Relaxed surfaces of CsCaAlTe3 (Cmcm)

Miller indices refer to the conventional cell with roughly a = 4.4 Å, b = 16.9 Å, c = 12.1 Å. A slab's termination, or an adsorbate's site, needn't be the most stable one. Unless it was free, the lattice is the bulk crystal's, which may come from another functional.

A (010) slab (4 Al, 4 Ca, 4 Cs and 12 Te atoms), relaxed in r2SCAN+rVV10:
24
Lattice="4.4002 0 0 0 12.0448 0 0 0 33.6465" pbc="T T F"
Cs 0 9.034 8.496
Te 2.2 6.837 10.499
Te 2.2 11.23 10.499
Te 0 3.011 11.611
Al 2.2 9.034 11.864
Ca 0 0.052 12.62
Ca 0 5.971 12.62
Al 2.2 3.011 13.276
Te 0 9.034 13.501
Te 2.2 0.831 14.699
Te 2.2 5.192 14.699
Cs 2.2 9.034 16.672
Cs 0 3.011 16.975
Te 0 6.853 18.948
Te 0 11.214 18.948
Te 2.2 3.011 20.146
Al 0 9.034 20.37
Ca 2.2 6.074 21.026
Ca 2.2 11.993 21.026
Al 0 3.011 21.782
Te 2.2 9.034 22.035
Te 0 0.815 23.147
Te 0 5.207 23.147
Cs 2.2 3.011 25.151

A (130) slab (6 Al, 6 Ca, 6 Cs and 18 Te atoms), relaxed in r2SCAN+rVV10 with the first 12 atoms held:
36
Lattice="10.7205 0 0 0 12.0448 0 0 0 25.8125" pbc="T T F"
Al 4.568 9.034 11.657
Cs 8.777 9.034 12.154
Te 1.897 9.034 12.362
Te 5.621 6.83 12.48
Te 5.621 11.238 12.48
Ca 2.593 0 12.906
Ca 2.593 6.022 12.906
Te 10.286 0.807 13.333
Te 10.286 5.215 13.333
Te 3.29 3.011 13.45
Cs 7.13 3.011 13.659
Al 0.618 3.011 14.155
Te 8.25 6.801 8.573
Cs 0.736 9.034 8.614
Al 7.163 9.034 8.562
Te 8.25 11.267 8.573
Te 4.548 9.034 8.918
Ca 5.376 0.067 9.559
Ca 5.376 5.956 9.559
Te 2.355 0.792 9.814
Te 2.355 5.231 9.814
Cs 9.911 3.011 9.932
Te 5.992 3.011 10.07
Al 3.421 3.011 10.645
Al 1.765 9.034 15.167
Te 9.915 9.034 15.742
Cs 5.996 9.034 15.88
Te 2.831 6.814 15.999
Te 2.831 11.253 15.999
Ca 10.531 6.089 16.254
Ca 10.531 11.978 16.254
Te 0.638 3.011 16.895
Te 7.657 0.778 17.239
Cs 4.45 3.011 17.199
Te 7.657 5.244 17.239
Al 8.744 3.011 17.251

A (110) slab (6 Al, 6 Ca, 6 Cs and 18 Te atoms), relaxed in r2SCAN+rVV10:
36
Lattice="8.7296 0 0 0 12.0448 0 0 0 28.7576" pbc="T T F"
Te 1.295 6.773 8.224
Te 1.295 11.294 8.224
Al 0.353 9.034 8.605
Cs 3.219 3.011 8.849
Te 6.84 9.034 10.045
Ca 7.849 0.014 10.292
Ca 7.849 6.008 10.292
Te 8.468 3.011 10.355
Cs 3.241 9.034 11.088
Te 5.083 0.801 11.585
Te 5.083 5.221 11.585
Al 6.403 3.011 11.971
Al 7.891 9.034 12.566
Te 0.49 6.844 12.92
Te 0.49 11.224 12.92
Cs 2.234 3.011 13.168
Te 5.696 9.034 14.165
Ca 6.512 0 14.379
Ca 6.512 6.022 14.379
Te 7.328 3.011 14.593
Cs 2.059 9.034 15.59
Te 3.804 0.821 15.838
Te 3.804 5.201 15.838
Al 5.133 3.011 16.192
Al 6.62 9.034 16.786
Te 7.94 6.824 17.172
Te 7.94 11.244 17.172
Cs 1.053 3.011 17.67
Te 4.555 9.034 18.402
Ca 5.174 6.036 18.466
Ca 5.174 12.031 18.466
Te 6.183 3.011 18.713
Cs 1.074 9.034 19.908
Al 3.94 3.011 20.152
Te 2.999 0.751 20.533
Te 2.999 5.272 20.533

A (152) slab (10 Al, 10 Ca, 10 Cs and 30 Te atoms), relaxed in r2SCAN+rVV10 with the first 34 atoms held:
60
Lattice="13.87 0 0 6.9798 13.1836 0 0 0 31.0435" pbc="T T F"
Al 8.156 12.375 12.503
Te 10.918 12.381 12.489
Cs 13.066 5.742 12.595
Ca 3.4 2.233 13.073
Te 9.928 7.948 13.059
Ca 6.89 8.825 13.073
Te 17.722 9.702 13.087
Al 5.625 5.275 13.644
Cs 14.585 11.908 13.551
Te 6.439 2.831 13.716
Te 2.862 5.269 13.657
Te 10.742 0.546 14.879
Te 7.428 11.291 14.938
Cs 9.576 4.652 15.044
Al 18.536 11.285 14.951
Ca 13.78 1.144 15.522
Te 6.439 6.858 15.508
Ca 17.27 7.735 15.522
Te 14.232 8.613 15.536
Cs 11.095 10.819 16
Te 13.242 4.18 16.106
Al 16.005 4.186 16.092
Te 2.949 1.741 16.164
Te 14.232 12.64 17.328
Al 15.046 10.196 17.4
Te 17.809 10.202 17.386
Cs 6.086 3.563 17.493
Ca 10.291 0.054 17.97
Te 16.819 5.769 17.956
Ca 13.78 6.646 17.97
Te 10.742 7.523 17.984
Cs 7.605 9.729 18.448
Al 12.515 3.096 18.541
Te 9.752 3.09 18.554
Te 11.083 11.592 8.215
Cs 1.214 0.755 8.507
Al 4.969 0.135 9.91
Te 4.049 2.586 9.94
Te 7.525 0.117 10.113
Ca 10.169 10.118 10.614
Te 7.229 10.824 10.649
Ca 6.991 3.036 10.701
Te 10.011 4.12 10.862
Cs 18.014 13.161 11.127
Te 6.248 6.3 11.203
Al 8.808 6.142 11.627
Te 14.242 1.644 12.396
Te 13.319 0.644 18.647
Al 11.862 9.329 19.417
Te 14.423 9.171 19.84
Cs 2.657 2.31 19.916
Te 10.66 11.351 20.181
Ca 13.68 12.435 20.342
Te 13.442 4.647 20.394
Ca 10.502 5.353 20.43
Te 6.166 2.171 20.93
Al 8.722 2.152 21.133
Te 16.622 12.885 21.103
Cs 12.477 1.533 22.537
Te 9.587 3.879 22.829
